Relaxed structures from a DFT study of these cases:
- a Ge dangling bond (backed by three Ge) with added H near the interface of nitrided GeO2 on Ge(001)
- a Ge dangling bond (backed by three Ge) near the interface of nitrided GeO2 on Ge(001)

They can include metastable forms and reference structures, such as a clean host or a free molecule. Learned potentials proposed many of the starting structures, and made any amorphous part.

A periodic cell (Ge125H4N8O56, charge -2), relaxed in r2SCAN:
193
Lattice="11.3532 0 0 0 11.3532 0 0.4159 -0.037 28.0251" pbc="T T T"
O 5.495 0.093 0.128
O 5.699 5.503 0.151
O 0.18 6.201 0.187
Ge 1.226 0.99 0.83
Ge 6.98 6.588 0.795
Ge 4.536 10.081 0.786
Ge 10.684 10.646 0.928
Ge 9.594 3.601 1.041
Ge 4.503 4.446 0.971
Ge 1.536 7.103 1.017
Ge 7.743 1.958 1.197
Ge 5.918 8.489 2.066
Ge 0.203 2.772 2.21
Ge 8.651 5.556 2.244
Ge 0.17 8.719 2.205
Ge 2.966 11.308 2.239
Ge 8.827 0.087 2.299
Ge 5.826 2.875 2.34
Ge 2.978 5.698 2.378
Ge 10.101 7.133 3.538
Ge 4.407 1.384 3.649
Ge 7.348 9.903 3.55
Ge 1.572 4.209 3.682
Ge 4.466 7.186 3.656
Ge 10.175 1.458 3.805
Ge 7.231 4.287 3.8
Ge 1.621 9.932 3.763
Ge 0.144 5.687 5.013
Ge 8.701 8.498 5.035
Ge 5.882 11.302 4.999
Ge 2.995 2.798 5.091
Ge 5.832 5.749 5.134
Ge 3.043 8.517 5.134
Ge 0.211 0.009 5.17
Ge 8.69 2.858 5.159
Ge 7.267 1.377 6.491
Ge 4.406 4.259 6.496
Ge 10.112 4.309 6.523
Ge 1.593 7.051 6.488
Ge 7.281 7.147 6.53
Ge 4.474 9.95 6.513
Ge 10.112 9.911 6.508
Ge 1.608 1.426 6.577
Ge 0.148 2.847 7.934
Ge 5.836 2.816 7.881
Ge 2.993 5.651 7.941
Ge 8.683 5.703 7.922
Ge 0.186 8.482 7.9
Ge 3.027 11.331 7.93
Ge 8.691 11.338 7.924
Ge 5.844 8.522 7.955
Ge 4.426 1.409 9.334
Ge 7.247 4.263 9.292
Ge 10.115 7.102 9.348
Ge 1.615 9.884 9.337
Ge 10.091 1.422 9.374
Ge 1.574 4.238 9.372
Ge 4.417 7.082 9.375
Ge 7.277 9.938 9.362
Ge 8.628 2.881 10.745
Ge 0.172 11.282 10.726
Ge 5.838 0 10.75
Ge 2.995 2.79 10.762
Ge 5.843 5.633 10.76
Ge 0.169 5.686 10.768
Ge 2.997 8.483 10.823
Ge 8.686 8.502 10.763
Ge 1.6 1.315 12.16
Ge 7.185 1.481 12.157
Ge 4.422 4.204 12.178
Ge 10.048 4.318 12.166
Ge 7.275 7.067 12.177
Ge 4.466 9.924 12.21
Ge 10.12 9.892 12.189
Ge 1.566 7.057 12.259
Ge 8.643 0.044 13.435
Ge 11.453 2.776 13.414
Ge 3.013 5.572 13.599
Ge 5.886 8.474 13.61
Ge 5.737 2.784 13.69
Ge 8.684 5.749 13.684
Ge 11.443 8.43 13.686
Ge 3.059 11.316 13.653
Ge 10.02 1.443 14.859
Ge 1.502 4.074 14.864
Ge 7.331 10.015 14.92
Ge 7.254 4.23 14.977
Ge 4.439 7.034 14.996
Ge 1.61 9.864 14.993
Ge 4.358 1.361 15.257
Ge 9.976 7.189 15.317
Ge 11.531 0.074 16.155
Ge 8.697 2.86 16.332
Ge 0.312 5.655 16.254
Ge 2.723 8.1 16.348
Ge 6.001 5.773 16.395
Ge 2.492 2.522 16.51
Ge 9.03 9.257 16.523
Ge 5.946 11.262 16.492
O 1.679 6.71 16.606
O 7.214 6.997 16.926
N 1.178 1.317 17.206
H 9.621 3.705 17.202
N 10.425 10.322 17.214
O 4.933 10.21 17.525
Ge 7.226 1.576 17.768
O 11.513 4.741 17.812
N 2.941 3.604 18.007
O 5.386 5.233 17.975
O 5.689 2.433 18.118
O 3.151 8.219 18.061
N 8.041 9.39 18.128
Ge 7.293 7.772 18.51
Ge 4.677 3.763 18.596
Ge 4.516 9.021 18.734
Ge 1.511 0.642 18.85
Ge 11.077 9.618 18.794
O 1.356 10.242 18.85
Ge 1.548 4.445 18.857
O 11.192 7.873 18.866
O 5.708 7.844 19.202
O 3.173 0.96 19.276
N 8.191 1.125 19.329
O 8.353 6.875 19.536
Ge 8.407 10.615 19.499
O 1.886 5.99 19.603
O 8.522 4.033 19.815
O 0.375 0.965 20.137
O 10.006 10.165 20.084
Ge 0.485 6.877 20.161
O 1.014 3.586 20.281
O 4.105 9.703 20.281
O 4.784 3.805 20.35
Ge 3.881 0.022 20.577
Ge 8.437 2.45 20.629
Ge 8.858 5.592 20.569
O 7.188 10.118 20.638
O 5.373 0.872 20.842
O 10.572 5.84 20.821
Ge 11.616 2.335 21.199
Ge 5.369 2.534 21.407
O 1.129 7.886 21.423
O 9.91 2.428 21.607
O 7.081 2.687 21.767
O 2.839 0.121 21.96
O 8.008 5.683 22.107
Ge 7.318 9.999 22.37
O 8.242 8.508 22.556
O 1.193 2.25 22.699
O 4.186 2.594 22.722
Ge 2.781 1.547 22.977
O 5.731 7.36 22.95
H 5.952 10.046 23.007
O 8.371 11.29 22.971
Ge 7.458 7.044 23.059
Ge 1.522 7.465 23.065
O 1.661 5.686 23.229
O 3.081 8.146 23.492
O 11.567 8.307 23.886
Ge 4.499 7.373 24.189
O 3.027 0.872 24.558
O 4.209 5.68 24.556
Ge 8.632 0.053 24.705
Ge 2.542 5.162 24.692
O 7.735 6.863 24.752
O 9.437 1.565 25.075
O 2.642 3.488 25.189
Ge 11.117 9.39 25.184
O 9.437 9.907 25.172
O 0.51 10.984 25.177
H 7.155 4.093 25.336
O 6.998 -0.008 25.4
N 8.134 4.204 25.573
O 10.37 5.895 25.654
O 4.936 8.233 25.652
Ge 2.093 0.047 25.788
O 1.809 6.293 25.793
Ge 8.628 5.902 25.889
O 5.102 1.993 26.112
O 2.658 9.793 26.135
Ge 8.938 2.756 26.297
Ge 3.485 2.605 26.523
Ge 11.642 6.654 26.561
O 11.376 8.396 26.611
Ge 6.391 0.962 26.743
Ge 3.918 8.875 26.957
N 2.316 1.288 27.103
O 10.268 3.398 27.26
N 7.809 1.856 27.395
O 8.38 6.821 27.362
H 10.502 10.371 27.573
O 3.748 3.794 27.779
O 3.125 7.548 27.793

A periodic cell (Ge125H4N8O56, charge -1, net moment 1 μB), relaxed in r2SCAN:
193
Lattice="11.3532 0 0 0 11.3532 0 0.4159 -0.037 28.0251" pbc="T T T"
O 5.5 0.05 0.146
O 5.661 5.462 0.159
O 0.142 6.19 0.194
Ge 1.189 0.952 0.842
Ge 6.941 6.553 0.79
Ge 4.51 10.051 0.78
Ge 10.647 10.602 0.936
Ge 9.56 3.577 1.045
Ge 4.466 4.406 0.978
Ge 1.506 7.074 1.016
Ge 7.711 1.931 1.195
Ge 5.889 8.46 2.063
Ge 0.171 2.744 2.206
Ge 8.623 5.534 2.238
Ge 0.159 8.69 2.226
Ge 2.946 11.281 2.236
Ge 8.799 0.066 2.309
Ge 5.804 2.851 2.355
Ge 2.95 5.673 2.38
Ge 10.07 7.105 3.538
Ge 7.317 9.875 3.549
Ge 4.378 1.359 3.653
Ge 1.543 4.178 3.676
Ge 4.441 7.156 3.653
Ge 10.152 1.435 3.807
Ge 7.212 4.267 3.802
Ge 1.605 9.913 3.769
Ge 0.129 5.67 5.013
Ge 8.684 8.485 5.038
Ge 5.866 11.289 5.003
Ge 2.978 2.784 5.095
Ge 5.817 5.734 5.136
Ge 3.033 8.501 5.137
Ge 0.196 -0.007 5.173
Ge 8.676 2.843 5.161
Ge 7.252 1.362 6.49
Ge 4.394 4.245 6.495
Ge 10.097 4.291 6.525
Ge 1.58 7.037 6.484
Ge 7.265 7.132 6.53
Ge 4.461 9.933 6.516
Ge 10.098 9.895 6.507
Ge 1.591 1.411 6.579
Ge 5.835 2.815 7.881
Ge 0.152 2.85 7.947
Ge 2.993 5.649 7.939
Ge 8.682 5.703 7.926
Ge 0.183 8.479 7.897
Ge 3.029 11.332 7.937
Ge 8.688 11.333 7.92
Ge 5.846 8.521 7.963
Ge 4.431 1.41 9.334
Ge 7.247 4.261 9.293
Ge 10.117 7.101 9.346
Ge 1.614 9.88 9.334
Ge 10.085 1.418 9.371
Ge 1.581 4.241 9.376
Ge 4.414 7.078 9.376
Ge 7.28 9.938 9.362
Ge 5.851 0.009 10.75
Ge 8.643 2.895 10.747
Ge 0.188 11.298 10.723
Ge 3.012 2.802 10.763
Ge 5.858 5.647 10.762
Ge 0.179 5.695 10.767
Ge 3.011 8.497 10.823
Ge 8.698 8.51 10.76
Ge 1.616 1.33 12.156
Ge 7.198 1.49 12.155
Ge 4.438 4.216 12.178
Ge 10.063 4.329 12.167
Ge 7.291 7.08 12.178
Ge 4.484 9.934 12.207
Ge 10.132 9.903 12.179
Ge 1.576 7.067 12.252
Ge 8.672 0.067 13.436
Ge 11.477 2.796 13.41
Ge 3.087 -0.014 13.644
Ge 3.038 5.599 13.598
Ge 5.913 8.495 13.611
Ge 5.773 2.814 13.696
Ge 8.71 5.774 13.685
Ge 11.472 8.459 13.686
Ge 10.051 1.464 14.859
Ge 1.523 4.1 14.856
Ge 7.361 10.033 14.917
Ge 7.288 4.254 14.988
Ge 4.471 7.053 14.995
Ge 1.641 9.891 14.987
Ge 4.388 1.381 15.247
Ge 9.995 7.217 15.313
Ge 11.57 0.102 16.154
Ge 0.344 5.694 16.245
Ge 8.731 2.878 16.339
Ge 2.761 8.134 16.34
Ge 6.032 5.798 16.404
Ge 2.532 2.561 16.504
Ge 9.07 9.291 16.521
Ge 5.982 11.29 16.491
O 1.712 6.746 16.583
O 7.241 7.032 16.914
N 1.228 1.344 17.191
H 9.661 3.72 17.205
N 10.463 10.353 17.211
O 4.953 10.221 17.486
Ge 7.251 1.601 17.777
O 11.541 4.771 17.793
N 2.971 3.636 18.003
O 5.415 5.259 17.981
O 5.711 2.464 18.092
O 3.178 8.247 18.052
N 8.078 9.415 18.12
Ge 7.324 7.8 18.504
Ge 4.705 3.788 18.603
Ge 4.545 9.05 18.721
Ge 1.548 0.674 18.842
Ge 11.112 9.649 18.797
O 1.392 10.274 18.837
Ge 1.57 4.472 18.851
O 11.22 7.903 18.862
O 5.736 7.873 19.187
O 3.204 0.994 19.283
N 8.21 1.147 19.333
O 8.381 6.885 19.513
Ge 8.437 10.638 19.499
O 1.901 6.017 19.594
O 8.539 4.049 19.813
O 0.398 0.994 20.116
O 10.037 10.193 20.083
Ge 0.497 6.897 20.159
O 1.019 3.614 20.266
O 4.135 9.73 20.267
O 4.807 3.814 20.357
Ge 3.906 0.044 20.581
Ge 8.456 2.471 20.636
Ge 8.87 5.61 20.564
O 7.207 10.128 20.618
O 5.4 0.889 20.846
O 10.584 5.861 20.817
Ge 11.636 2.356 21.188
Ge 5.391 2.547 21.423
O 1.142 7.892 21.431
O 9.933 2.439 21.606
O 7.103 2.704 21.778
O 2.866 0.128 21.967
O 8.005 5.694 22.094
Ge 7.3 10.003 22.353
O 8.219 8.511 22.551
O 1.216 2.267 22.685
O 4.206 2.595 22.739
Ge 2.793 1.553 22.984
O 5.713 7.344 22.955
H 5.922 10.044 22.963
O 8.346 11.288 22.975
Ge 7.444 7.043 23.054
Ge 1.51 7.45 23.073
O 1.645 5.671 23.241
O 3.063 8.131 23.516
O 11.538 8.272 23.89
Ge 4.484 7.351 24.196
O 2.995 0.876 24.573
O 4.191 5.659 24.567
Ge 8.603 0.034 24.709
Ge 2.523 5.144 24.703
O 7.726 6.856 24.746
O 9.412 1.541 25.091
O 2.618 3.47 25.206
Ge 11.083 9.363 25.176
O 9.406 9.885 25.176
O 0.479 10.957 25.167
H 7.131 4.076 25.311
O 6.968 -0.027 25.404
N 8.104 4.186 25.57
O 10.345 5.869 25.661
O 4.92 8.206 25.665
Ge 2.056 0.023 25.782
O 1.79 6.267 25.815
Ge 8.601 5.883 25.883
O 5.054 1.948 26.144
O 2.632 9.773 26.131
Ge 8.902 2.739 26.298
Ge 3.437 2.57 26.537
Ge 11.615 6.635 26.56
O 11.348 8.377 26.609
Ge 6.36 0.931 26.752
Ge 3.89 8.856 26.951
N 2.26 1.253 27.115
O 10.227 3.381 27.271
N 7.769 1.843 27.401
O 8.34 6.793 27.363
H 10.464 10.316 27.585
O 3.698 3.744 27.81
O 3.102 7.539 27.812

A periodic cell (Ge125H5N8O56, charge -1), relaxed in r2SCAN:
194
Lattice="11.3532 0 0 0 11.3532 0 0.4159 -0.037 28.0251" pbc="T T T"
O 5.506 0.034 0.151
O 5.656 5.463 0.178
O 0.132 6.184 0.198
Ge 6.942 6.551 0.799
Ge 4.508 10.039 0.778
Ge 1.187 0.938 0.863
Ge 10.65 10.589 0.948
Ge 9.555 3.567 1.044
Ge 4.464 4.397 0.987
Ge 1.502 7.061 1.014
Ge 7.711 1.926 1.192
Ge 5.881 8.453 2.071
Ge 0.16 2.732 2.213
Ge 8.621 5.52 2.243
Ge 0.166 8.676 2.237
Ge 2.949 11.264 2.246
Ge 8.799 0.066 2.313
Ge 5.811 2.845 2.358
Ge 2.943 5.663 2.383
Ge 10.069 7.088 3.537
Ge 7.316 9.877 3.541
Ge 4.388 1.349 3.648
Ge 1.536 4.164 3.674
Ge 4.433 7.143 3.658
Ge 10.15 1.424 3.819
Ge 7.212 4.259 3.811
Ge 1.606 9.901 3.779
Ge 0.117 5.648 5.026
Ge 8.679 8.477 5.021
Ge 5.866 11.279 5.015
Ge 2.979 2.768 5.081
Ge 5.815 5.73 5.14
Ge 3.031 8.487 5.148
Ge 8.676 2.835 5.171
Ge 0.203 11.338 5.183
Ge 7.255 1.352 6.501
Ge 4.382 4.234 6.483
Ge 10.086 4.276 6.547
Ge 1.574 7.021 6.489
Ge 7.263 7.142 6.518
Ge 4.457 9.919 6.526
Ge 10.1 9.869 6.492
Ge 1.605 1.407 6.578
Ge 5.799 2.793 7.88
Ge 2.981 5.624 7.949
Ge 8.659 5.711 7.921
Ge 0.169 8.453 7.909
Ge 3.03 11.322 7.942
Ge 8.675 11.274 7.915
Ge 0.158 2.829 7.958
Ge 5.841 8.509 7.97
Ge 10.124 1.315 9.328
Ge 7.165 4.297 9.254
Ge 1.623 9.851 9.332
Ge 4.432 1.38 9.355
Ge 1.571 4.231 9.397
Ge 4.401 7.068 9.379
Ge 10.108 7.077 9.363
Ge 7.256 9.926 9.383
H 9.942 4.051 9.451
Ge 8.953 3.176 10.438
Ge 0.196 11.245 10.732
Ge 5.907 0.056 10.791
Ge 3.015 2.795 10.765
Ge 5.817 5.638 10.781
Ge 0.199 5.71 10.803
Ge 3.032 8.506 10.828
Ge 8.694 8.501 10.765
Ge 7.328 1.652 12.022
Ge 1.602 1.331 12.147
Ge 4.423 4.195 12.208
Ge 10.093 4.385 12.242
Ge 7.281 7.074 12.179
Ge 10.114 9.892 12.196
Ge 4.508 9.961 12.191
Ge 1.595 7.082 12.261
Ge 8.64 0.103 13.377
Ge 11.467 2.788 13.436
Ge 3.079 -0.015 13.637
Ge 3.035 5.597 13.618
Ge 5.906 8.5 13.613
Ge 5.795 2.764 13.661
Ge 8.674 5.771 13.725
Ge 11.473 8.459 13.693
Ge 10.028 1.441 14.855
Ge 1.52 4.094 14.871
Ge 7.363 10.06 14.89
Ge 7.247 4.231 14.995
Ge 4.471 7.053 15.006
Ge 1.637 9.895 14.989
Ge 4.383 1.39 15.234
Ge 9.987 7.216 15.311
Ge 11.555 0.096 16.154
Ge 8.717 2.869 16.334
Ge 0.332 5.69 16.25
Ge 2.752 8.135 16.339
Ge 6.021 5.785 16.417
Ge 2.525 2.548 16.514
Ge 9.047 9.287 16.508
Ge 5.967 11.288 16.481
O 1.687 6.759 16.582
O 7.249 7 16.928
N 1.21 1.337 17.199
H 9.648 3.71 17.201
N 10.453 10.331 17.199
O 4.943 10.205 17.469
Ge 7.236 1.595 17.773
O 11.528 4.776 17.803
N 2.96 3.626 18.013
O 5.399 5.255 17.996
O 5.702 2.456 18.114
O 3.164 8.243 18.053
N 8.063 9.405 18.113
Ge 7.317 7.789 18.507
Ge 4.692 3.781 18.614
Ge 4.536 9.044 18.714
Ge 1.531 0.659 18.846
Ge 11.098 9.631 18.787
O 1.375 10.259 18.834
Ge 1.558 4.463 18.855
O 11.205 7.886 18.864
O 5.725 7.866 19.18
O 3.186 0.981 19.293
N 8.198 1.137 19.33
O 8.363 6.894 19.547
Ge 8.426 10.628 19.491
O 1.893 6.005 19.605
O 8.523 4.042 19.816
O 0.39 0.973 20.13
O 10.025 10.182 20.073
Ge 0.485 6.884 20.162
O 1.003 3.6 20.267
O 4.129 9.72 20.263
O 4.789 3.805 20.37
Ge 3.893 0.031 20.588
Ge 8.442 2.461 20.634
Ge 8.859 5.601 20.572
O 7.2 10.115 20.615
O 10.573 5.848 20.822
O 5.387 0.877 20.854
Ge 11.623 2.342 21.191
Ge 5.378 2.535 21.428
O 1.126 7.88 21.436
O 9.919 2.429 21.605
O 7.092 2.692 21.78
O 2.863 0.106 21.984
O 8.002 5.68 22.108
Ge 7.29 9.993 22.349
O 8.209 8.502 22.558
O 1.206 2.254 22.688
O 4.197 2.579 22.75
Ge 2.783 1.538 22.989
O 5.703 7.33 22.958
H 5.911 10.035 22.958
O 8.336 11.279 22.975
Ge 7.435 7.033 23.057
Ge 1.498 7.437 23.076
O 1.633 5.659 23.252
O 3.051 8.119 23.52
O 11.527 8.26 23.898
Ge 4.474 7.34 24.197
O 2.975 0.877 24.589
O 4.181 5.649 24.577
Ge 8.592 0.026 24.707
Ge 2.513 5.136 24.714
O 7.713 6.85 24.753
O 9.402 1.533 25.09
O 2.603 3.465 25.227
Ge 11.07 9.354 25.179
O 9.394 9.879 25.182
O 0.466 10.947 25.176
H 7.127 4.068 25.297
O 6.957 -0.033 25.405
N 8.095 4.18 25.576
O 10.334 5.861 25.666
O 4.91 8.2 25.665
Ge 2.041 0.014 25.794
O 1.781 6.263 25.824
Ge 8.591 5.878 25.886
O 2.62 9.764 26.141
O 5.038 1.932 26.158
Ge 8.895 2.732 26.297
Ge 3.424 2.557 26.55
Ge 11.603 6.628 26.564
O 11.333 8.37 26.615
Ge 6.353 0.921 26.756
Ge 3.883 8.845 26.952
N 2.245 1.239 27.133
O 10.22 3.376 27.27
N 7.764 1.835 27.4
O 8.335 6.788 27.368
H 10.481 10.31 27.593
O 3.693 3.729 27.826
O 3.102 7.526 27.816

A periodic cell (Ge125H5N8O56, charge -1), relaxed in r2SCAN:
194
Lattice="11.3532 0 0 0 11.3532 0 0.4159 -0.037 28.0251" pbc="T T T"
O 5.481 0.06 0.145
O 5.661 5.453 0.172
O 0.132 6.188 0.2
Ge 6.941 6.548 0.795
Ge 4.504 10.054 0.779
Ge 1.192 0.941 0.859
Ge 10.654 10.592 0.947
Ge 4.463 4.399 0.989
Ge 1.501 7.065 1.021
Ge 9.552 3.57 1.052
Ge 7.707 1.922 1.2
Ge 5.886 8.464 2.047
Ge 0.173 2.739 2.194
Ge 0.164 8.681 2.244
Ge 8.809 0.065 2.32
Ge 8.611 5.522 2.253
Ge 2.946 11.273 2.257
Ge 5.805 2.846 2.365
Ge 2.95 5.675 2.387
Ge 10.062 7.095 3.55
Ge 7.32 9.859 3.538
Ge 4.441 7.176 3.639
Ge 4.381 1.356 3.669
Ge 1.532 4.174 3.666
Ge 10.18 1.435 3.802
Ge 7.206 4.256 3.82
Ge 1.606 9.904 3.788
Ge 0.119 5.656 5.029
Ge 5.86 11.248 5.003
Ge 2.943 2.773 5.098
Ge 5.792 5.744 5.121
Ge 3.036 8.493 5.146
Ge 8.671 8.471 5.055
Ge 8.692 2.819 5.153
Ge 0.197 11.34 5.182
Ge 7.293 1.287 6.449
Ge 4.31 4.296 6.457
Ge 10.082 4.279 6.539
Ge 1.565 7.044 6.49
Ge 7.253 7.109 6.542
Ge 4.441 9.931 6.537
Ge 10.101 9.884 6.514
Ge 1.593 1.386 6.603
H 7.068 4.048 6.6
Ge 6.127 3.122 7.578
Ge 0.196 8.496 7.909
Ge 8.681 11.292 7.938
Ge 3.088 0.032 7.988
Ge 0.156 2.849 7.955
Ge 2.947 5.652 7.958
Ge 8.697 5.715 7.962
Ge 5.845 8.518 7.968
Ge 4.581 1.562 9.208
Ge 1.639 9.907 9.324
Ge 10.073 1.417 9.37
Ge 1.575 4.224 9.407
Ge 7.279 4.306 9.377
Ge 4.409 7.071 9.378
Ge 10.132 7.117 9.352
Ge 7.26 9.929 9.391
Ge 5.806 0.039 10.707
Ge 3.048 2.764 10.723
Ge 0.19 11.304 10.725
Ge 8.639 2.877 10.786
Ge 0.171 5.691 10.776
Ge 5.839 5.653 10.807
Ge 3.009 8.5 10.824
Ge 8.696 8.505 10.771
Ge 1.626 1.346 12.142
Ge 7.178 1.455 12.156
Ge 4.406 4.198 12.183
Ge 10.067 4.325 12.184
Ge 7.284 7.091 12.196
Ge 4.494 9.944 12.194
Ge 10.129 9.904 12.177
Ge 1.574 7.06 12.251
Ge 8.668 0.059 13.443
Ge 11.48 2.789 13.419
Ge 3.03 5.592 13.609
Ge 5.901 8.5 13.624
Ge 3.076 11.331 13.633
Ge 5.764 2.805 13.693
Ge 8.689 5.759 13.695
Ge 11.474 8.46 13.682
Ge 10.045 1.459 14.863
Ge 1.517 4.097 14.868
Ge 7.353 10.032 14.923
Ge 7.271 4.238 15
Ge 4.464 7.045 15.004
Ge 1.641 9.887 14.989
Ge 4.377 1.371 15.239
Ge 9.992 7.208 15.298
Ge 11.56 0.088 16.153
Ge 8.72 2.866 16.347
Ge 0.334 5.691 16.251
Ge 2.755 8.129 16.347
Ge 6.018 5.785 16.414
Ge 2.524 2.548 16.509
Ge 9.052 9.268 16.517
Ge 5.971 11.284 16.498
O 1.685 6.76 16.597
O 7.235 7.011 16.923
N 1.217 1.331 17.194
H 9.646 3.71 17.215
N 10.454 10.322 17.197
O 4.947 10.201 17.484
Ge 7.236 1.592 17.784
O 11.527 4.769 17.798
N 2.959 3.623 18.009
O 5.4 5.251 17.994
O 5.7 2.456 18.104
O 3.174 8.234 18.059
N 8.071 9.393 18.122
Ge 7.316 7.78 18.512
Ge 4.691 3.779 18.613
Ge 4.54 9.038 18.727
Ge 1.539 0.655 18.843
Ge 11.101 9.627 18.788
O 1.379 10.255 18.826
Ge 1.555 4.458 18.852
O 11.207 7.883 18.869
O 5.73 7.861 19.197
O 3.196 0.973 19.285
N 8.199 1.131 19.336
O 8.373 6.866 19.521
Ge 8.428 10.622 19.497
O 1.891 5.998 19.604
O 8.531 4.032 19.823
O 0.398 0.967 20.127
O 10.031 10.183 20.075
Ge 0.487 6.881 20.168
O 0.992 3.594 20.258
O 4.13 9.717 20.273
O 4.793 3.802 20.367
Ge 3.897 0.031 20.588
Ge 8.445 2.453 20.642
Ge 8.861 5.593 20.575
O 7.2 10.113 20.619
O 10.574 5.847 20.83
O 5.39 0.878 20.852
Ge 11.625 2.335 21.19
Ge 5.38 2.535 21.431
O 1.134 7.878 21.436
O 9.923 2.413 21.61
O 7.093 2.689 21.784
O 2.86 0.113 21.977
O 7.993 5.681 22.103
Ge 7.291 9.991 22.355
O 8.21 8.5 22.554
O 1.208 2.257 22.685
O 4.198 2.581 22.748
Ge 2.784 1.54 22.99
O 5.704 7.334 22.964
H 5.913 10.035 22.964
O 8.336 11.279 22.977
Ge 7.436 7.034 23.061
Ge 1.501 7.44 23.08
O 1.635 5.662 23.252
O 3.055 8.121 23.521
O 11.53 8.27 23.891
Ge 4.475 7.342 24.204
O 2.979 0.873 24.583
O 4.182 5.65 24.577
Ge 8.593 0.028 24.711
Ge 2.513 5.138 24.715
O 7.72 6.851 24.753
O 9.404 1.533 25.096
O 2.603 3.465 25.224
Ge 11.072 9.357 25.179
O 9.394 9.879 25.178
O 0.467 10.951 25.176
H 7.133 4.07 25.288
O 6.957 -0.028 25.406
N 8.102 4.178 25.563
O 10.341 5.861 25.661
O 4.911 8.2 25.672
Ge 2.045 0.013 25.791
O 1.784 6.267 25.823
Ge 8.598 5.874 25.885
O 5.044 1.949 26.14
O 2.621 9.761 26.128
Ge 8.894 2.734 26.301
Ge 3.428 2.561 26.548
Ge 11.606 6.63 26.566
O 11.334 8.371 26.612
Ge 6.35 0.934 26.752
Ge 3.88 8.851 26.956
N 2.258 1.236 27.129
O 10.214 3.384 27.275
N 7.761 1.841 27.405
O 8.344 6.778 27.369
H 10.49 10.306 27.591
O 3.692 3.73 27.826
O 3.095 7.534 27.818
